Relaxed structures from a DFT study of the aqueous cleavage of the Si-N bond of Si(NH2)F2-N(SiH3)2 (a cluster model of silicon nitride) by HF2⁻; 3 further explicit waters

They can include metastable forms and fragments. Learned potentials proposed many of the starting structures.

The reactants' complex (4 F, 15 H, 2 N, 3 O and 3 Si atoms, charge -1, singlet), relaxed in B3LYP-D4 in a continuum of water:
27
pbc="F F F"
N -1.487 0.447 1.632
Si 0.002 1.199 1.526
F 0.131 2.192 2.788
F 1.287 0.237 1.755
N 0.214 1.991 0.039
Si 1.78 2.378 -0.66
Si -1.21 2.549 -0.841
F -1.718 -3.516 0.779
F -2.127 -1.551 -0.337
O 1.003 -3.991 0.885
O -0.055 -1.023 -1.9
O 2.084 -1.687 -0.316
H -1.784 -0.247 0.935
H -1.946 0.312 2.531
H 1.879 3.839 -0.895
H 1.956 1.681 -1.956
H 2.838 1.959 0.285
H -0.694 3.311 -2.005
H -2.038 3.439 0.006
H -2.037 1.424 -1.326
H -1.918 -2.596 0.255
H 0.038 -3.828 0.853
H 1.4 -3.194 0.464
H -0.117 -1.623 -2.657
H -0.855 -1.22 -1.35
H 1.333 -1.43 -0.907
H 2.04 -1.05 0.415

The products' complex (4 F, 15 H, 2 N, 3 O and 3 Si atoms, charge -1, singlet), relaxed in B3LYP-D4 in a continuum of water:
27
pbc="F F F"
N -2.268 -0.512 0.201
Si -1.687 1.339 0.521
F -0.749 1.185 -0.913
F -2.65 1.362 1.926
N 0.805 -1.513 -0.057
Si 1.119 -1.315 -1.743
Si 1.053 -2.887 0.954
F -3.031 1.808 -0.417
F -1.231 2.958 0.706
O -0.315 0.733 1.421
O 2.101 1.979 1.04
O 1.313 2.82 -1.589
H -1.472 -1.132 0.011
H -2.759 -0.898 1.012
H 1.861 -2.515 -2.207
H 1.942 -0.109 -2.012
H -0.119 -1.209 -2.559
H 2.267 -2.774 1.81
H -0.106 -3.073 1.868
H 1.199 -4.089 0.096
H -2.906 -0.584 -0.595
H -0.499 0.634 2.365
H 1.829 2.325 -2.242
H 1.986 2.339 0.137
H 0.544 -0.656 0.459
H 0.535 2.249 -1.408
H 1.236 1.534 1.213

An intermediate (4 F, 15 H, 2 N, 3 O and 3 Si atoms, charge -1, singlet), relaxed in B3LYP-D4 in a continuum of water:
27
pbc="F F F"
N 0.543 -2.039 1.528
Si 0.466 -0.186 0.891
F 0.719 -0.792 -0.703
F 0.563 1.435 0.348
N -1.339 -0.304 0.681
Si -2.354 0.183 1.987
Si -1.982 -0.84 -0.827
F 0.308 0.309 2.509
F 2.184 -0.175 1.091
O 0.011 2.623 -2.022
O 1.814 0.602 -2.822
O 3.809 0.997 -0.826
H -0.098 -2.196 2.31
H 0.281 -2.704 0.795
H -2.168 1.599 2.404
H -3.777 0.053 1.57
H -2.199 -0.662 3.204
H -3.468 -0.839 -0.749
H -1.585 -2.231 -1.18
H -1.625 0.029 -1.982
H 1.234 1.388 -2.725
H -0.861 2.319 -2.317
H 0.126 2.214 -1.137
H 1.478 -2.305 1.849
H 1.434 -0.018 -2.168
H 3.211 0.936 -1.602
H 3.277 0.605 -0.106

An intermediate (4 F, 15 H, 2 N, 3 O and 3 Si atoms, charge -1, singlet), relaxed in B3LYP-D4 in a continuum of water:
27
pbc="F F F"
N 0.746 0.905 1.32
Si -0.548 0.428 0.256
F -0.22 0.288 -1.366
F -0.961 2.069 -0.021
N -2.18 0.023 0.742
Si -2.545 -1.608 1.241
Si -3.394 1.275 0.739
F -0.047 -1.234 0.427
F 3.437 1.509 -2.063
O 1.866 -0.595 -3.039
O 3.198 0.527 0.098
O 2.417 -2 -0.645
H 0.684 1.841 1.718
H 1 0.239 2.048
H -2.408 -2.604 0.149
H -1.733 -2.056 2.4
H -3.966 -1.64 1.675
H -3.633 1.853 -0.606
H -3.099 2.379 1.687
H -4.675 0.663 1.176
H 3.33 1.107 -1.095
H 2.474 0.152 -2.862
H 1.041 -0.32 -2.598
H 1.54 -1.874 -0.23
H 2.318 0.781 0.515
H 2.284 -1.671 -1.562
H 3.072 -0.437 -0.104

An intermediate (4 F, 15 H, 2 N, 3 O and 3 Si atoms, charge -1, singlet), relaxed in B3LYP-D4 in a continuum of water:
27
pbc="F F F"
N 0.823 1.165 1.647
Si 1.279 -0.571 1.209
F 2.558 -1.165 2.029
F 2.347 0.106 0.054
N 0.435 -1.48 0.005
Si 1.13 -1.674 -1.591
Si -1.094 -2.236 0.408
F 0.233 -1.082 2.446
F -0.809 2.09 -0.219
O -1.896 0.596 -2.11
O -2.868 1.655 1.394
O 1.518 2.479 -1.492
H 1.63 1.798 1.643
H 0.365 1.246 2.561
H 1.07 -0.44 -2.41
H 0.346 -2.718 -2.294
H 2.535 -2.141 -1.523
H -1.68 -2.756 -0.851
H -0.947 -3.381 1.34
H -2.06 -1.269 0.982
H -2.896 0.689 1.464
H -1.459 1.142 -1.409
H -1.204 0.447 -2.77
H 0.147 1.554 0.922
H -2.114 1.832 0.779
H 1.987 1.709 -1.131
H 0.624 2.406 -1.082

An intermediate (4 F, 15 H, 2 N, 3 O and 3 Si atoms, charge -1, singlet), relaxed in B3LYP-D4 in a continuum of water:
27
pbc="F F F"
N 1.082 0.197 -2.896
Si -0.233 0.043 -1.452
F -1.41 0.575 -2.563
F 0.082 1.676 -1.063
N 1.046 -0.516 -0.28
Si 1.4 -2.2 -0.164
Si 1.858 0.665 0.68
F -0.518 -1.564 -1.95
F -2.952 1.8 0.358
O -1.565 -0.061 -0.22
O -2.488 1.501 2.898
O -1.284 -0.888 2.321
H 1.545 -0.696 -3.088
H 0.659 0.508 -3.775
H 0.249 -3.034 0.275
H 2.471 -2.401 0.851
H 1.917 -2.785 -1.432
H 2.804 -0.029 1.598
H 2.679 1.621 -0.113
H 0.952 1.464 1.547
H 1.819 0.869 -2.666
H -1.321 -0.443 0.666
H -2.183 0.797 -0.013
H -1.872 2.195 3.178
H -2.682 1.694 1.936
H -1.657 -0.034 2.66
H -0.399 -0.954 2.707

An intermediate (4 F, 15 H, 2 N, 3 O and 3 Si atoms, charge -1, singlet), relaxed in B3LYP-D4 in a continuum of water:
27
pbc="F F F"
N 0.65 1.156 -1.763
Si -0.155 -0.194 -0.586
F -0.28 -1.209 -1.949
F -0.03 0.971 0.682
N 1.489 -0.869 -0.171
Si 2.182 -2.068 -1.202
Si 2.32 -0.262 1.216
F -1.674 0.496 -1.003
F -2.724 -0.854 2.037
O -1.033 -1.344 0.459
O -3.798 1.221 0.583
O -1.755 2.989 1.489
H 1.201 0.727 -2.512
H -0.052 1.75 -2.214
H 2.39 -1.595 -2.598
H 1.398 -3.331 -1.27
H 3.526 -2.436 -0.68
H 3.588 -1.022 1.39
H 2.704 1.172 1.104
H 1.555 -0.424 2.481
H 1.281 1.777 -1.251
H -0.431 -1.992 0.853
H -1.948 -1.06 1.323
H -3.152 1.028 -0.125
H -3.604 0.51 1.228
H -2.582 2.519 1.25
H -1.067 2.347 1.227

An intermediate (4 F, 15 H, 2 N, 3 O and 3 Si atoms, charge -1, singlet), relaxed in B3LYP-D4 in a continuum of water:
27
pbc="F F F"
N -0.266 1.475 -2.776
Si -0.327 0.744 -0.979
F -1.92 0.244 -1.342
F 0.263 -0.722 -1.586
N -0.557 -0.052 0.806
Si -0.467 1.136 2.158
Si -1.988 -1.147 0.935
F -0.953 2.217 -0.393
F 1.309 -1.86 1.554
O 1.291 1.252 -0.67
O 3.182 -0.271 0.646
O 1.007 -3.274 -0.603
H -0.832 0.933 -3.437
H -0.616 2.438 -2.81
H 0.637 2.086 1.944
H -1.771 1.818 2.282
H -0.213 0.352 3.389
H -1.941 -2.184 -0.109
H -3.232 -0.356 0.915
H -1.874 -1.794 2.266
H 0.69 1.495 -3.143
H 2.55 -0.924 1.046
H 1.353 2.15 -0.316
H 2.574 0.31 0.133
H 0.254 -0.71 0.991
H 0.696 -2.546 -1.168
H 1.149 -2.809 0.267

An intermediate (4 F, 15 H, 2 N, 3 O and 3 Si atoms, charge -1, singlet), relaxed in B3LYP-D4 in a continuum of water:
27
pbc="F F F"
N 0.561 -1.332 -1.095
Si -0.901 -0.143 -1.495
F 0.225 1.131 -1.42
F -2.167 0.932 -1.789
N -1.205 0.075 0.434
Si -1.797 1.695 0.922
Si -2.142 -1.258 1.187
F -0.604 -0.362 -3.138
F -1.959 -1.471 -1.474
O 1.191 -0.307 1.422
O 2.992 1.123 -1.812
O 3.582 0.435 0.798
H 1.32 -1.208 -1.77
H 0.961 -1.141 -0.145
H -3.27 1.729 0.79
H -1.447 1.857 2.354
H -1.161 2.77 0.143
H -1.439 -2.537 0.977
H -2.167 -0.963 2.642
H -3.533 -1.279 0.698
H 2.02 1.173 -1.761
H 1.161 -0.845 2.226
H -0.204 -0.025 0.909
H 0.29 -2.318 -1.133
H 3.259 0.896 -0.888
H 2.643 0.153 1.095
H 3.793 1.22 1.324

An intermediate (4 F, 15 H, 2 N, 3 O and 3 Si atoms, charge -1, singlet), relaxed in B3LYP-D4 in a continuum of water:
27
pbc="F F F"
N 1.015 -1.681 -0.922
Si 0.157 -0.459 -1.947
F 1.424 0.666 -1.662
F -0.704 0.778 -2.759
N -0.757 0.32 -0.245
Si -1.325 2.015 -0.454
Si -1.995 -0.785 0.447
F 0.82 -0.966 -3.42
F -1.21 -1.468 -2.097
O 1.223 -1.665 1.771
O 0.99 0.849 2.713
O 2.389 1.996 0.582
H 2.015 -1.675 -1.128
H 1.106 -1.671 0.753
H -2.588 2.009 -1.214
H -1.608 2.525 0.913
H -0.287 2.861 -1.062
H -3.232 -0.646 -0.346
H -1.513 -2.173 0.506
H -2.261 -0.311 1.828
H 0.05 1.076 2.783
H 0.629 -2.352 2.107
H 0.015 0.354 0.434
H 0.694 -2.628 -1.13
H 1.01 -0.105 2.433
H 1.862 1.621 1.324
H 2.079 1.514 -0.209
